Relaxed crystal structures

CdS (Fm-3m), relaxed in PBE:
{"group": "Fm-3m", "cell": {"a": 5.495}, "sites": [["Cd", "4a", 0, 0, 0], ["S", "4b", 0.5, 0.5, 0.5]]}

CdS (P63/mmc), relaxed in PBE:
{"group": "P6_3/mmc", "cell": {"a": 3.877, "c": 6.478}, "sites": [["Cd", "2a", 0, 0, 0], ["S", "2c", "1/3", "2/3", 0.25]]}

CdS (Pm-3m), relaxed in PBE:
{"group": "Pm-3m", "cell": {"a": 3.411}, "sites": [["Cd", "1a", 0, 0, 0], ["S", "1b", 0.5, 0.5, 0.5]]}

CdS (Cmcm), relaxed in PBE:
{"group": "Cmcm", "cell": {"a": 3.777, "b": 14.306, "c": 3.791}, "sites": [["Cd", "4c", 0, 0.3327, 0.25], ["S", "4c", 0, 0.1447, 0.25]]}

CdS (I41md), relaxed in PBE:
{"group": "I4_1md", "cell": {"a": 3.602, "c": 12.993}, "sites": [["Cd", "4a", 0, 0, 0], ["S", "4a", 0, 0, 0.4103]]}
